Relaxed crystal structures

Ag (Fm-3m), relaxed in PBE:
{"group": "Fm-3m", "cell": {"a": 4.149}, "sites": [["Ag", "4a", 0, 0, 0]]}

SrAg4Sb2 (R-3m), relaxed in PBE:
{"group": "R-3m", "cell": {"a": 4.782, "c": 25.367}, "sites": [["Sr", "3a", 0, 0, 0], ["Ag", "6c", 0, 0, 0.4347], ["Ag", "6c", 0, 0, 0.143], ["Sb", "6c", 0, 0, 0.2553]]}

Ag3AuTe2 (P21), relaxed in PBE:
{"group": "P2_1", "cell": {"a": 4.662, "b": 7.567, "c": 8.309, "beta": 90.15}, "sites": [["Au", "2a", 0.6434, 0.15, 0.1953], ["Ag", "2a", 0.143, 0.2794, 0.3761], ["Ag", "2a", 0.6157, 0.7765, 0.1103], ["Ag", "2a", 0.1037, 0.651, 0.3174], ["Te", "2a", 0.0995, -0.0666, 0.9272], ["Te", "2a", 0.5843, 0.4352, 0.5788]]}

LiAg3Te2 (P21), relaxed in PBE:
{"group": "P2_1", "cell": {"a": 8.271, "b": 4.498, "c": 9.07, "beta": 124.67}, "sites": [["Ag", "2a", 0.0292, 0.132, 0.1239], ["Ag", "2a", 0.9847, 0.8434, 0.3819], ["Li", "2a", 0.3336, 0.8311, 0.748], ["Ag", "2a", 0.6653, 0.1327, 0.7604], ["Te", "2a", 0.2716, 0.1528, 0.9906], ["Te", "2a", 0.7276, 0.8244, 0.5009]]}

NaAg3Te2 (P21), relaxed in PBE:
{"group": "P2_1", "cell": {"a": 8.399, "b": 4.591, "c": 9.195, "beta": 123.06}, "sites": [["Ag", "2a", 0.0212, 0.1587, 0.1264], ["Ag", "2a", 1.0109, 0.7861, 0.3887], ["Na", "2a", 0.3238, 0.7465, 0.778], ["Ag", "2a", 0.6714, 0.132, 0.7463], ["Te", "2a", 0.249, 0.1885, 0.9859], ["Te", "2a", 0.7294, 0.7801, 0.4992]]}

Ag3Sb (Pmm2), relaxed in PBE:
{"group": "Pmm2", "cell": {"a": 3.26, "b": 4.775, "c": 5.181}, "sites": [["Sb", "1a", 0, 0, 0], ["Ag", "1c", 0.5, 0, 0.494], ["Ag", "1b", 0, 0.5, 0.3493], ["Ag", "1d", 0.5, 0.5, 0.8273]]}

RbAg (Pm-3m), relaxed in PBE:
{"group": "Pm-3m", "cell": {"a": 4.328}, "sites": [["Rb", "1a", 0, 0, 0], ["Ag", "1b", 0.5, 0.5, 0.5]]}
